Relaxed surfaces of Er2CN3Br (Cmmm)

Miller indices refer to the conventional cell with roughly a = 9.2 Å, b = 13.1 Å, c = 3.7 Å. A slab's termination, or an adsorbate's site, needn't be the most stable one. Unless it was free, the lattice is the bulk crystal's, which may come from another functional.

A (201) slab (8 Br, 8 C, 16 Er and 24 N atoms), relaxed in r2SCAN+rVV10:
56
Lattice="8.7195 0 0 -0.9204 8.6708 0 0 0 25.5925" pbc="T T F"
N 5.54 6.159 7.792
N 7.187 1.435 8.108
N 0.668 7.298 8.108
Br 3.618 1.499 8.412
Br 1.109 3.756 8.412
Er 4.171 4.637 8.35
C 6.785 2.523 8.513
C 1.792 7.014 8.513
Er 7.494 5.838 8.595
Er 5.014 8.068 8.595
Er 0.475 0.528 8.895
N 6.386 3.606 8.941
N 2.911 6.731 8.941
N 6.974 7.753 9.569
N 3.972 4.416 10.468
N 7.894 5.415 10.964
N 4.551 8.421 10.964
Er 2.61 2.902 11.124
C 5.14 0.853 11.385
Br 8.291 1.986 11.37
Er 5.937 4.051 11.363
C 0.305 5.201 11.385
Er 3.402 6.331 11.363
Br 1.1 8.454 11.37
Er 6.723 7.474 11.689
N 4.813 1.949 11.82
N 1.43 4.991 11.82
N 5.362 5.962 12.319
N 2.437 2.709 13.273
N 6.369 3.679 13.773
N 2.987 6.722 13.773
Er 1.076 1.196 13.904
Br 6.699 0.217 14.222
Er 4.397 2.34 14.23
C 7.494 3.47 14.208
Er 1.862 4.62 14.23
Br -0.491 6.685 14.222
C 2.659 7.818 14.208
Er 5.189 5.769 14.469
N 3.248 0.25 14.629
N -0.095 3.256 14.629
N 3.827 4.255 15.125
N 0.825 0.918 16.024
N 4.888 1.94 16.651
N 1.413 5.065 16.651
Er 7.324 8.142 16.697
Er 2.785 0.602 16.997
Er 0.305 2.833 16.997
C 6.007 1.657 17.08
C 1.014 6.148 17.08
Er 3.628 4.034 17.242
Br 6.69 4.914 17.181
Br 4.181 7.171 17.181
N 7.131 1.373 17.484
N 0.612 7.236 17.484
N 2.259 2.512 17.8

A (041) slab (10 Br, 10 C, 20 Er and 30 N atoms), relaxed in r2SCAN+rVV10 with the first 20 atoms held:
70
Lattice="9.0723 0 0 -4.5361 9.7842 0 0 0 27.4189" pbc="T T F"
N -3.01 6.991 12.011
N 3.01 6.991 12.011
N 3.135 4.117 12.496
N 5.938 4.117 12.496
N 3.01 1.242 12.98
N 6.062 1.242 12.98
C 2.268 0.597 13.709
C 6.804 0.597 13.709
Br 0 3.022 13.733
Er -1.993 5.489 13.709
Er 1.993 5.489 13.709
Br 0 7.955 13.686
Er 4.536 7.986 13.651
Er 4.536 2.991 13.768
N -3.01 9.735 14.439
N 3.01 9.735 14.439
N -3.135 6.861 14.923
N 3.135 6.861 14.923
N 3.01 3.986 15.408
N 6.062 3.986 15.408
Br -0.001 1.353 7.707
N 0 9.293 8.277
N -1.726 5.865 8.354
N 1.726 5.864 8.354
Br 4.536 7.679 8.819
Er -2.197 9.606 8.837
Er 2.198 9.606 8.838
Er 4.536 2.391 8.855
C 2.381 5.033 8.921
C 6.691 5.033 8.921
Er 0 7.153 8.92
N 3.05 4.173 9.543
N 6.022 4.173 9.544
N 3.098 1.384 10.061
N 5.974 1.384 10.062
N -1.499 8.214 10.536
N 1.499 8.214 10.536
Br 0 5.083 11.174
Er 4.536 5.223 11.161
Er 4.536 0.201 11.303
Br 0 0.536 11.257
Er 1.989 2.782 11.275
Er 7.082 2.782 11.275
C -2.272 7.605 11.27
C 2.272 7.605 11.27
Er 0 0.992 16.116
C 2.272 3.372 16.149
C 6.801 3.372 16.149
Er -1.989 8.195 16.144
Er 1.99 8.195 16.144
Br 4.536 0.657 16.162
Br 0 5.894 16.245
Er 4.536 5.754 16.257
N 1.499 2.764 16.883
N 7.573 2.764 16.883
N -3.098 9.594 17.358
N 3.098 9.594 17.357
N -3.05 6.804 17.875
N 3.051 6.804 17.875
Er 0 3.824 18.499
C -2.381 5.945 18.498
C 2.381 5.945 18.498
Er 2.197 1.372 18.582
Er 6.874 1.372 18.581
Br 4.536 3.298 18.6
Er 4.536 8.586 18.564
N 0 1.684 19.141
N -1.726 5.113 19.065
N 1.726 5.113 19.065
Br 0.001 9.624 19.712

A (201) slab (12 Br, 12 C, 24 Er and 36 N atoms), relaxed in r2SCAN+rVV10 with the first 28 atoms held:
84
Lattice="8.7195 0 0 -0.9204 8.6708 0 0 0 31.2932" pbc="T T F"
N 2.401 2.669 13.341
N 6.379 3.702 13.755
N 3.008 6.734 13.755
Er 1.037 1.153 14.049
Br 6.722 0.249 14.221
Er 4.392 2.344 14.221
C 7.489 3.479 14.221
Er 1.867 4.615 14.221
Br -0.462 6.71 14.221
C 2.669 7.815 14.221
Er 5.223 5.806 14.394
N 3.252 0.225 14.688
N -0.12 3.257 14.688
N 3.859 4.29 15.102
N 0.861 0.957 16.191
N 4.84 1.99 16.606
N 1.468 5.023 16.606
Er 7.296 8.112 16.899
Er 2.853 0.632 17.072
C 5.95 1.768 17.072
Er 0.327 2.904 17.072
Br 6.717 4.999 17.072
C 1.13 6.103 17.072
Br 4.262 7.208 17.072
Er 3.683 4.095 17.245
N 7.06 1.545 17.538
N 0.792 7.184 17.538
N 2.319 2.578 17.952
N 5.527 6.144 7.803
N 7.186 1.436 8.099
N 0.669 7.297 8.099
Br 3.612 1.492 8.409
Br 1.102 3.749 8.409
Er 4.155 4.619 8.367
C 6.781 2.519 8.511
C 1.789 7.009 8.511
Er 7.49 5.835 8.588
Er 5.011 8.064 8.588
Er 0.483 0.536 8.882
N 6.378 3.598 8.946
N 2.905 6.722 8.946
N 6.978 7.758 9.548
N 3.949 4.391 10.486
N 7.907 5.418 10.951
N 4.553 8.435 10.951
Er 2.587 2.876 11.179
Er 5.936 4.046 11.347
Er 3.397 6.33 11.347
C 5.132 0.857 11.386
Br 8.293 1.982 11.38
C 0.31 5.194 11.386
Br 1.096 8.456 11.38
Er 6.745 7.499 11.662
N 4.796 1.946 11.835
N 1.429 4.974 11.835
N 5.378 5.98 12.267
N 7.14 7.938 19.026
N 3.291 0.273 19.458
N -0.076 3.301 19.458
Er 5.773 6.419 19.631
C 4.409 0.053 19.907
Er 7.503 1.201 19.946
Br 5.146 3.265 19.914
C -0.413 4.39 19.907
Br 2.703 5.462 19.914
Er 0.402 7.588 19.946
Er 2.133 2.371 20.114
N 7.966 5.483 20.343
N 4.612 8.5 20.343
N 0.771 0.857 20.807
N 5.541 6.16 21.746
N 7.062 1.649 22.347
N 0.894 7.196 22.347
Er 4.237 4.711 22.411
Er 7.507 5.854 22.705
Er 5.028 8.083 22.705
C 6.658 2.729 22.782
C 2.01 6.909 22.782
Er 0.565 0.628 22.926
Br 3.617 1.498 22.884
Br 1.108 3.755 22.884
N 6.253 3.812 23.195
N 3.13 6.621 23.195
N 6.992 7.774 23.49
